Relaxed structures: Fm-3m BaO(100) on Amm2 BaTiO3(100)

5 cells of BaO(100) on 5 of BaTiO3(100), with [03-1] along [031]; the film is strained by +3.0% and +2.8% in the plane and −1.6% along its normal. The learned potential PET-MAD placed the film on the substrate, for up to three pairs of terminations. DFT then relaxed up to 6 Å on each side of the interface, with the rest of the substrate held and the rest of the film rigid, and the same atoms of each slab alone.

The interface (60 Ba, 110 O and 25 Ti atoms), relaxed in r2SCAN+rVV10:
195
Lattice="-8.0162 4.0134 0 -4.0345 -8.0268 0 0 0 50.4" pbc="T T F"
O -5.98 -5.962 7.09
Ba -8.033 -4.016 7.137
Ba -4.02 -4.016 7.137
O -9.983 -1.949 7.09
O -5.97 -1.949 7.09
O -1.956 -1.949 7.09
Ba -8.022 -0.002 7.137
Ba -4.009 -0.002 7.137
O -5.959 2.065 7.09
Ba -8.012 4.011 7.137
Ti -6.064 -6.054 8.982
O -7.977 -5.98 8.996
O -3.964 -5.98 8.996
O -10.003 -3.945 8.996
O -5.99 -3.945 8.996
Ti -10.067 -2.04 8.982
O -7.966 -1.967 8.996
Ti -6.053 -2.04 8.982
O -3.953 -1.967 8.996
Ti -2.04 -2.04 8.982
O -9.992 0.068 8.996
O -5.979 0.068 8.996
O -1.966 0.068 8.996
O -7.956 2.046 8.996
Ti -6.043 1.973 8.982
O -5.981 -5.965 11.025
Ba -12.045 -4.01 11.033
Ba -8.031 -4.01 11.033
Ba -4.018 -4.01 11.033
O -9.984 -1.951 11.025
O -5.971 -1.951 11.025
O -1.958 -1.951 11.025
Ba -8.021 0.003 11.033
Ba -4.007 0.003 11.033
O -5.96 2.062 11.025
Ti -6.077 -6.061 12.995
O -7.961 -5.971 12.995
O -3.948 -5.971 12.995
O -9.995 -3.932 12.995
O -5.982 -3.932 12.995
Ti -10.08 -2.048 12.995
O -7.951 -1.958 12.995
Ti -6.067 -2.048 12.995
O -3.937 -1.958 12.995
Ti -2.054 -2.048 12.995
O -9.985 0.081 12.995
O -5.971 0.081 12.995
O -1.958 0.081 12.995
Ti -6.056 1.965 12.995
O -7.94 2.055 12.995
O -5.981 -5.965 14.98
Ba -12.045 -4.008 14.98
Ba -8.032 -4.008 14.98
Ba -4.019 -4.008 14.98
O -9.984 -1.952 14.98
O -5.97 -1.952 14.98
O -1.957 -1.952 14.98
Ba -8.022 0.005 14.98
Ba -4.008 0.005 14.98
O -5.96 2.062 14.98
Ti -6.077 -6.061 16.966
O -7.961 -5.971 16.966
O -3.948 -5.971 16.966
O -9.995 -3.932 16.966
O -5.982 -3.932 16.966
Ti -10.08 -2.048 16.966
O -7.951 -1.958 16.966
Ti -6.067 -2.048 16.966
O -3.937 -1.958 16.966
Ti -2.054 -2.048 16.966
O -9.985 0.081 16.966
O -5.971 0.081 16.966
O -1.958 0.081 16.966
Ti -6.056 1.965 16.966
O -7.94 2.055 16.966
O -5.981 -5.965 18.952
Ba -12.045 -4.008 18.952
Ba -8.032 -4.008 18.952
Ba -4.019 -4.008 18.952
O -9.984 -1.952 18.952
O -5.97 -1.952 18.952
O -1.957 -1.952 18.952
Ba -8.022 0.005 18.952
Ba -4.008 0.005 18.952
O -5.96 2.062 18.952
O -7.957 -5.974 20.941
O -3.944 -5.97 20.937
O -9.997 -3.928 20.94
O -5.98 -3.928 20.941
O -7.948 -1.957 20.94
O -3.92 -1.954 20.946
Ti -2.054 -2.048 20.911
O -9.981 0.1 20.947
O -5.973 0.085 20.937
O -1.955 0.078 20.946
O -7.944 2.058 20.946
Ti -6.082 -6.067 20.953
Ti -10.087 -2.059 20.952
Ti -6.078 -2.053 20.952
Ti -6.062 1.958 20.955
O -5.978 -5.968 22.913
Ba -12.04 -3.999 22.913
Ba -8.031 -4.01 22.902
Ba -4.02 -4.013 22.905
O -9.99 -1.955 22.911
O -5.972 -1.946 22.91
Ba -8.014 0.005 22.908
Ba -4.015 0.014 22.91
O -5.962 2.054 22.912
O -1.958 -1.948 22.962
O -7.973 -5.98 24.924
O -3.954 -5.98 24.945
O -10.005 -3.965 24.921
O -5.989 -3.942 24.911
O -7.982 -1.963 24.909
Ti -2.033 -2.023 24.893
O -5.981 0.067 24.947
Ti -6.078 -6.011 24.976
Ti -10.053 -2.073 24.97
Ti -6.087 -2.043 24.965
O -3.951 -1.968 24.953
O -9.986 0.077 24.952
O -1.97 0.073 24.964
Ti -6.008 1.993 24.985
O -7.953 2.056 24.965
Ba -3.891 -4.005 26.784
Ba -4.024 -0.122 26.808
Ba -0.114 0.02 26.809
Ba -8.027 0.118 26.788
O -5.978 -5.882 26.86
Ba -8.02 -3.995 26.863
O -9.973 -2.022 26.863
O -6.057 -1.966 26.861
O -1.97 -1.956 26.905
O -5.891 2.055 26.867
Ba -1.978 -1.964 29.736
O -5.161 -7.299 29.836
Ba -5.374 -4.756 29.78
O -2.827 -4.642 29.838
O -8.005 -3.968 29.784
Ba -10.633 -3.167 29.774
Ba -7.203 -1.332 29.782
O -4.662 -1.113 29.832
O -7.315 1.209 29.843
Ba -4.773 1.43 29.777
Ba -5.604 -7.175 32.44
O -5.195 -4.365 32.44
Ba -8.003 -3.964 32.44
O -10.812 -3.563 32.44
O -1.978 -1.957 32.44
Ba -4.786 -1.556 32.44
O -7.594 -1.155 32.44
Ba -10.403 -0.753 32.44
O -4.377 1.253 32.44
Ba -7.186 1.655 32.44
O -5.604 -7.175 35.156
Ba -5.195 -4.365 35.156
O -8.003 -3.964 35.156
Ba -10.812 -3.563 35.156
Ba -1.978 -1.957 35.156
O -4.786 -1.556 35.156
Ba -7.594 -1.155 35.156
O -10.403 -0.753 35.156
Ba -4.377 1.253 35.156
O -7.186 1.655 35.156
Ba -5.604 -7.175 37.871
O -5.195 -4.365 37.871
Ba -8.003 -3.964 37.871
O -10.812 -3.563 37.871
O -1.978 -1.957 37.871
Ba -4.786 -1.556 37.871
O -7.594 -1.155 37.871
Ba -10.403 -0.753 37.871
O -4.377 1.253 37.871
Ba -7.186 1.655 37.871
Ba -5.192 -4.362 40.603
Ba -10.808 -3.559 40.603
Ba -1.975 -1.954 40.603
Ba -7.591 -1.152 40.603
Ba -4.374 1.257 40.603
O -5.622 -7.179 40.66
O -2.405 -4.771 40.66
O -8.022 -3.969 40.66
O -4.805 -1.561 40.66
O -7.204 1.65 40.66
O -5.203 -4.386 43.155
O -10.819 -3.583 43.155
O -1.986 -1.978 43.155
O -7.602 -1.175 43.155
O -4.385 1.233 43.155
Ba -5.607 -7.179 43.269
Ba -8.006 -3.968 43.269
Ba -4.789 -1.56 43.269
Ba -10.406 -0.757 43.269
Ba -7.189 1.651 43.269

The strained slab of Fm-3m BaO(100) alone (35 Ba and 35 O atoms), relaxed in r2SCAN+rVV10:
70
Lattice="-8.0162 4.0134 0 -4.0345 -8.0268 0 0 0 30.24" pbc="T T F"
Ba -5.575 -7.141 7.025
Ba -7.975 -3.931 7.023
Ba -4.757 -1.523 7.024
Ba -10.374 -0.719 7.025
Ba -7.158 1.687 7.025
O -5.339 -4.474 7.141
O -10.956 -3.672 7.141
O -2.123 -2.066 7.141
O -7.738 -1.263 7.141
O -4.522 1.145 7.141
O -5.607 -7.168 9.622
O -8.005 -3.958 9.623
O -4.789 -1.55 9.623
O -10.405 -0.747 9.623
O -7.189 1.662 9.623
Ba -5.178 -4.339 9.688
Ba -10.792 -3.535 9.686
Ba -1.96 -1.93 9.687
Ba -7.575 -1.129 9.687
Ba -4.359 1.282 9.687
Ba -5.603 -7.162 12.412
O -5.194 -4.353 12.412
Ba -8.003 -3.952 12.412
O -10.811 -3.55 12.412
O -1.977 -1.945 12.412
Ba -4.786 -1.544 12.412
O -7.594 -1.142 12.412
Ba -10.402 -0.741 12.412
O -4.377 1.266 12.412
Ba -7.185 1.667 12.412
O -5.603 -7.162 15.127
Ba -5.194 -4.353 15.127
O -8.003 -3.952 15.127
Ba -10.811 -3.55 15.127
Ba -1.977 -1.945 15.127
O -4.786 -1.544 15.127
Ba -7.594 -1.142 15.127
O -10.402 -0.741 15.127
Ba -4.377 1.266 15.127
O -7.185 1.667 15.127
Ba -5.603 -7.162 17.843
O -5.194 -4.353 17.843
Ba -8.003 -3.952 17.843
O -10.811 -3.55 17.843
O -1.977 -1.945 17.843
Ba -4.786 -1.544 17.843
O -7.594 -1.142 17.843
Ba -10.402 -0.741 17.843
O -4.377 1.266 17.843
Ba -7.185 1.667 17.843
O -5.622 -7.167 20.631
O -2.404 -4.759 20.631
Ba -5.191 -4.35 20.575
O -8.021 -3.956 20.631
Ba -10.808 -3.547 20.575
Ba -1.974 -1.942 20.575
O -4.804 -1.548 20.631
Ba -7.591 -1.139 20.575
Ba -4.374 1.269 20.575
O -7.204 1.662 20.631
O -5.202 -4.373 23.127
O -10.819 -3.571 23.127
O -1.985 -1.966 23.127
O -7.602 -1.163 23.127
O -4.385 1.245 23.127
Ba -5.606 -7.166 23.241
Ba -8.006 -3.956 23.241
Ba -4.789 -1.548 23.241
Ba -10.405 -0.745 23.241
Ba -7.188 1.663 23.241
